Relaxed structures from a DFT study of amorphous Mo30Si45N25; melt-quenched

They can include metastable forms, forms that only their symmetry keeps from distorting, and reference structures, such as a clean host or a free molecule. Many lattices were held, and may come from another functional. Learned potentials proposed many of the starting structures, and made any amorphous part.

A cell of the glass (42 Mo, 35 N and 63 Si atoms), relaxed in PBEsol with its volume free:
140
Lattice="12.2503 0 0 0 12.2503 0 0 0 12.2503" pbc="T T T"
N 10.736 10.718 0.024
Mo 5.824 4.154 0.104
Si 3.796 10.887 0.088
Si 1.579 4.757 0.246
Mo 9.992 1.988 0.304
Si 11.2 5.33 0.678
Mo 3.608 6.121 0.744
Si 5.983 9.323 0.732
Si 9.606 7.365 0.957
Si 1.655 7.969 1.013
N 0.932 12.069 0.991
Si 11.339 12.201 0.998
Mo 3.253 3.029 1.14
Mo 0.088 3.054 1.108
Si 5.538 1.914 1.179
Si 8.257 0.557 1.506
N 7.146 4.996 1.468
Si 7.132 6.749 1.54
Si 10.053 10.08 1.595
N 10.732 8.488 1.715
Mo 3.62 9.112 1.761
Mo 7.698 3.034 1.896
Mo 7.7 10.495 1.903
Si 1.754 1.191 2.024
Si 1.91 10.967 2.142
Mo 0.8 5.991 2.195
Mo 4.042 0.097 2.316
Si 10.095 3.702 2.255
N 11.04 11.25 2.484
Mo 5.379 4.287 2.649
N 8.705 6.972 2.569
Si 5.023 7.179 2.648
Si 11.806 7.946 2.924
Si 2.943 4.92 3.003
Si 5.472 10.311 3.011
Si 8.024 8.526 3.197
Si 9.594 5.714 3.429
Mo 0.875 3.183 3.614
N 11.192 6.431 3.618
Si 2.246 7.49 3.572
Si 6.933 1.482 3.658
Si 4.224 2.338 3.66
Si 12.144 10.851 3.715
N 6.905 3.295 3.911
N 5.281 0.913 3.952
N 12.144 9.175 4.025
Si 3.1 9.824 4.072
N 5.028 7.343 4.405
Si 7.775 11.029 4.354
Si 10.764 2.993 4.451
Si 0.116 5.431 4.46
Mo 1.861 11.951 4.619
N 6.086 10.243 4.742
N 1.445 1.632 4.764
N 7.641 8.146 4.823
N 7.754 0.598 4.979
N 8.899 5.641 5.018
Mo 4.442 11.582 5.218
N 3.771 2.824 5.294
Si 2.669 4.208 5.278
Si 5.997 8.494 5.332
N 9.14 10.866 5.482
Si 6.821 3.545 5.629
Mo 1.328 8.872 5.57
Mo 11.898 1.268 5.711
Mo 3.575 6.816 5.758
Si 9.443 0.364 5.896
Si 9.604 4.358 5.928
Si 8.459 7.079 5.884
N 9.924 7.936 6.185
Mo 0.175 3.956 6.423
Si 1.082 6.493 6.381
Si 3.719 9.224 6.444
Si 9.867 9.646 6.416
N 8.297 3.429 6.487
Si 0.284 11.201 6.542
Si 6.974 1.017 6.631
Mo 2.442 1.791 6.57
N 11.635 9.671 6.681
N 5.752 12.051 6.826
Mo 4.964 2.846 7.046
Si 11.446 7.861 7.096
N 7.316 6.893 7.159
N 10.578 4.818 7.29
Mo 2.572 11.103 7.344
N 8.557 0.742 7.447
N 11.496 2.372 7.525
Mo 2.544 4.836 7.632
N 3.991 6.209 7.712
Mo 5.346 7.735 7.698
Si 4.394 0.65 7.852
N 9.296 9.75 8.045
Mo 5.467 10.523 8.039
Si 11.569 0.698 8.291
Mo 7.901 2.627 8.4
Si 10.44 3.511 8.473
Mo 12.005 5.887 8.469
Si 7.368 6.249 8.723
N 6.585 9.055 8.696
N 7.203 4.567 8.777
Si 1.818 0.538 8.93
Mo 0.808 2.815 8.929
Si 3.233 2.768 8.909
Mo 5.033 4.582 9.026
Si 8.273 8.814 9.015
Si 3.464 9.267 9.022
Si 1.322 7.765 9.14
Si 1.003 10.252 9.098
Si 10.019 10.757 9.27
N 5.748 6.518 9.509
Mo 9.363 0.765 9.552
Si 6.803 0.094 9.738
N 8.501 7.197 9.651
N 11.585 10.165 9.652
Mo 3.515 6.766 9.798
Si 1.608 5.026 9.897
Mo 3.975 11.617 9.955
Mo 5.252 2.007 10.065
Si 7.185 4.042 10.433
Si 9.347 3.151 10.468
N 8.518 9.642 10.529
Mo 6.418 10.018 10.593
Mo 10.184 6.553 10.699
Si 11.706 1.356 10.814
Mo 11.535 4.114 10.809
Mo 2.085 9.371 11.147
Si 3.715 4.38 11.164
Si 5.932 6.447 11.343
Mo 0.733 6.76 11.332
N 11.267 7.95 11.33
Si 11.83 9.639 11.332
Si 1.607 2.538 11.356
Si 1.45 11.867 11.427
Mo 8.713 11.416 11.493
Mo 7.474 1.82 11.59
Mo 7.846 7.962 11.724
Si 4.303 8.313 11.653
Si 3.682 1.045 11.921
Mo 8.727 4.807 12.248
Mo 6.042 12.01 12.214

A cell of the glass (42 Mo, 35 N and 63 Si atoms), relaxed in PBEsol with its volume free:
140
Lattice="12.2719 0 0 0 12.2719 0 0 0 12.2719" pbc="T T T"
Si 0.425 2.414 0.143
Mo 1.374 0.057 0.415
Mo 8.29 8.309 0.587
Mo 12.132 7.523 0.672
N 8.518 6.164 0.78
Si 8.216 2.477 0.865
Si 8.853 11.799 0.949
Mo 6.194 0.662 1.01
Si 10.483 9.342 1.025
Si 1.047 9.76 1.015
N 6.513 3.009 1.276
N 9.352 3.645 1.428
N 2.995 3.699 1.393
Mo 5.99 9.73 1.386
Mo 0.963 4.545 1.508
Si 3.812 0.404 1.585
N 8.028 10.34 1.637
N 8.258 0.996 1.743
Si 2.384 2.129 1.809
Si 11.032 3.459 1.846
Si 5.267 7.263 1.826
Mo 11.239 11.509 1.751
Si 3.789 5.154 1.924
Mo 2.614 7.358 1.913
Mo 3.29 10.255 2.04
Si 8.759 5.12 2.144
Si 0.424 6.553 2.772
Mo 0.278 1.879 2.911
Si 7.406 7.983 2.855
Si 1.242 11.549 2.864
Si 6.259 3.507 2.969
Mo 10.345 7.971 3.097
Si 8.936 10.15 3.145
N 5.12 10.521 3.123
N 7.499 4.653 3.231
N 4.832 4.537 3.298
N 9.859 5.866 3.251
Mo 0.472 9.086 3.349
N 9.785 11.662 3.397
Si 5.662 12.154 3.351
Mo 4.909 8.638 3.813
Mo 8.155 0.865 3.895
Si 1.507 3.797 3.883
N 1.489 0.477 4.161
Mo 11.552 4.724 4.159
Mo 6.42 6.244 4.157
N 6.603 2.444 4.325
Si 2.861 7.008 4.297
Si 11.243 11.229 4.346
Si 10.343 2.407 4.415
N 4.562 0.677 4.502
Si 2.67 9.626 4.467
Si 8.917 6.14 4.726
Si 4.087 4.735 4.906
Si 2.982 0.344 5.037
Si 0.141 6.866 5.03
Mo 8.256 8.803 5.045
N 9.916 7.652 5.105
Si 7.455 11.191 5.188
Si 0.071 1.001 5.272
Mo 7.63 4.044 5.409
Si 5.459 1.79 5.468
N 2.804 11.025 5.63
Mo 11.282 9.066 5.751
N 4.484 3.215 5.884
Mo 1.926 5.26 5.904
Si 9.423 0.714 6.031
Si 6.095 8.43 5.975
Si 9.867 4.242 6.161
N 2.635 1.377 6.349
Mo 1.821 8.037 6.319
Si 6.881 6.221 6.546
Mo 4.364 6.681 6.537
Si 2.765 3.066 6.579
Si 12.129 4.365 6.606
Mo 4.173 9.715 6.613
Si 1.404 10.599 6.724
Si 5.591 4.276 6.918
Mo 10.557 6.644 6.852
Si 9.316 10.338 6.853
Mo 11.424 11.617 6.888
N 5.821 1.024 6.988
Si 5.933 11.504 7.08
Mo 11.048 2.165 7.245
N 12.092 8.058 7.305
N 2.536 6.4 7.563
Si 8.46 7.947 7.557
Si 8.493 2.86 7.656
N 2.453 9.544 7.725
Mo 1.412 0.989 7.835
Mo 0.526 6.362 8.305
Si 6.412 1.915 8.364
N 5.511 3.402 8.422
Si 5.544 8.962 8.417
Mo 8.228 5.461 8.459
Mo 1.182 3.612 8.581
Si 7.786 10.907 8.564
Mo 10.682 4.403 8.68
Mo 10.937 8.904 8.78
Si 10.284 0.414 8.865
Si 5.952 6.549 9.002
N 8.623 0.062 9.305
N 2.249 12.038 9.299
Si 2.061 9.166 9.351
N 0.442 9.824 9.434
N 2.951 3.526 9.626
Si 10.026 6.703 9.601
N 1.645 7.546 9.64
Si 4.622 3.974 9.732
Mo 7.517 8.605 9.747
Mo 0.202 11.838 9.732
Mo 2.524 5.719 9.799
N 6.164 1.132 9.904
N 4.631 5.722 9.882
Mo 11.766 2.219 10.077
Mo 2.167 1.629 10.232
Si 0.102 7.638 10.523
Si 7.743 0.863 10.58
N 10.508 3.743 10.638
Si 8.748 3.881 10.68
N 3.082 9.616 10.656
Mo 11.98 5.173 10.934
Si 2.842 11.398 10.871
Si 9.639 9.16 10.986
Mo 7.63 5.988 11.108
Si 4.881 1.442 11.184
N 4.905 3.267 11.298
Mo 11.862 10.033 11.339
N 8.319 2.297 11.39
Si 6.978 10.322 11.379
Mo 2.568 3.777 11.678
Si 6.045 7.979 11.72
Si 11.244 0.348 11.823
N 7.678 11.931 11.847
Mo 4.441 6.196 11.989
Si 1.867 6.221 12.106
Si 10.012 6.386 12.096
Si 3.657 8.764 12.155
Si 4.799 11.294 12.154
Si 6.03 4.262 12.251

A cell of the glass (42 Mo, 35 N and 63 Si atoms), relaxed in PBEsol with its volume free:
140
Lattice="12.292 0 0 0 12.292 0 0 0 12.292" pbc="T T T"
N 6.591 7.04 0.147
N 7.191 4.479 0.16
Si 3.825 2.836 0.317
Si 4.23 5.139 0.339
Mo 2.54 12.124 0.286
Mo 8.025 8.472 0.379
Si 9.548 1.217 0.611
Mo 2.6 6.979 0.555
Si 10.686 8.639 0.56
Si 3.211 9.54 0.631
Mo 0.736 9.55 0.727
Mo 10.084 11.071 0.686
Si 0.38 1.78 1.005
Mo 7.675 2.716 1.003
Si 9.901 5.663 0.99
Mo 5.35 0.943 1.054
Si 6.96 10.997 1.141
Mo 1.611 4.068 1.314
N 6.277 9.358 1.277
N 12.025 4.923 1.529
Mo 10.938 3.287 1.607
Mo 12.22 6.886 1.636
Mo 7.385 5.923 1.664
Si 5.056 7.203 1.666
N 5.273 5.417 1.834
N 1.354 0.656 2.057
Si 2.63 1.871 2.102
Si 3.694 11.069 2.286
N 6.721 1.804 2.49
Si 1.005 11.27 2.547
Si 10.741 0.142 2.738
Mo 9.581 7.585 2.683
Mo 8.222 0.231 2.756
Si 8.987 4.225 2.775
N 5.019 11.933 2.771
Si 8.921 10.044 2.922
Si 2.129 6.193 3.029
Mo 1.951 8.696 2.991
Mo 11.403 9.511 2.967
Mo 6.817 8.402 3.138
N 11.152 1.842 3.309
Si 5.212 2.381 3.31
Si 4.773 4.662 3.347
N 2.472 10.799 3.48
N 3.387 1.962 3.625
Si 9.436 2.177 3.629
Mo 12.216 4.829 3.666
N 11.947 11.574 3.724
Si 4.277 7.994 3.825
Si 12.114 7.432 3.938
Mo 2.317 3.901 3.99
Si 8.338 6.018 4.071
Si 6.101 12.255 4.07
Si 0.122 2.384 4.492
N 5.659 1.503 4.763
Si 6.158 6.561 4.842
Si 2.508 1.584 5.121
Mo 7.642 10.704 5.055
Mo 10.322 10.913 5.083
Mo 3.768 5.908 5.207
N 11.882 6.268 5.207
N 1.742 9.047 5.242
Si 8.768 0.645 5.346
Si 2.526 10.688 5.264
N 11.699 3.712 5.443
Si 5.801 9.074 5.486
Si 12.286 9.301 5.545
Mo 0.585 0.001 5.578
Mo 8.285 8.001 5.588
N 6.943 3.742 6.148
Si 10.358 6.705 6.112
Si 4.874 1.783 6.236
Si 2.995 8.219 6.18
Mo 1.13 5.155 6.279
N 8.945 9.82 6.308
Mo 8.175 5.426 6.391
Si 5.409 4.488 6.451
Si 8.065 2.527 6.656
N 2.24 6.744 6.719
Si 6.025 11.551 6.659
Mo 3.097 3.332 6.846
Si 11.059 3.936 7.023
Si 0.911 1.876 7.085
N 9.366 3.692 7.215
Mo 10.499 8.952 7.169
Mo 5.802 7.041 7.296
Mo 4.294 9.925 7.302
Si 11.606 11.184 7.279
Si 2.263 11.794 7.405
Mo 7.383 9.422 7.585
Si 3.401 5.752 7.743
N 11.863 5.302 7.83
N 11.928 2.711 7.983
Mo 4.508 0.449 8.13
N 7.768 2.194 8.354
Mo 8.578 7.083 8.447
Si 11.245 6.882 8.538
Si 2.303 9.678 8.612
Si 2.52 1.819 8.837
Si 6.149 2.032 8.91
Si 8.752 3.511 8.911
Mo 1.163 4.216 8.919
Si 6.32 5.392 9.047
N 5.692 3.712 9.091
Si 4.902 8.426 9.227
N 8.064 5.06 9.26
Si 1.584 6.688 9.284
Si 3.901 3.818 9.418
Si 11.211 11.985 9.404
Si 11.344 2.115 9.537
Si 10.145 9.256 9.549
N 7.435 10.175 9.51
Si 6.108 11.438 9.489
Mo 0.306 8.738 9.634
Si 1.981 11.818 9.861
N 9.871 2.93 10.034
Si 7.336 8.422 10.148
N 0.311 11.187 10.144
Mo 3.99 6.235 10.161
N 10.014 11.002 10.291
N 7.339 0.171 10.36
N 12.244 3.27 10.539
Mo 4.061 10.596 10.52
Si 8.359 11.145 10.638
Mo 4.189 1.262 10.753
Si 2.635 8.383 10.776
Mo 10.192 7.218 10.935
Mo 1.819 2.376 11.114
Si 1.911 5.063 11.216
Mo 7.816 5.998 11.2
Mo 5.854 3.624 11.253
Si 10.686 3.716 11.416
Si 6.908 1.386 11.467
N 9.831 5.289 11.528
Si 0.39 7.312 11.559
Mo 5.191 8.515 11.78
N 0.705 0.833 11.878
Si 12.278 11.538 11.863
N 4.489 11.958 11.959
N 8.158 10.545 12.22
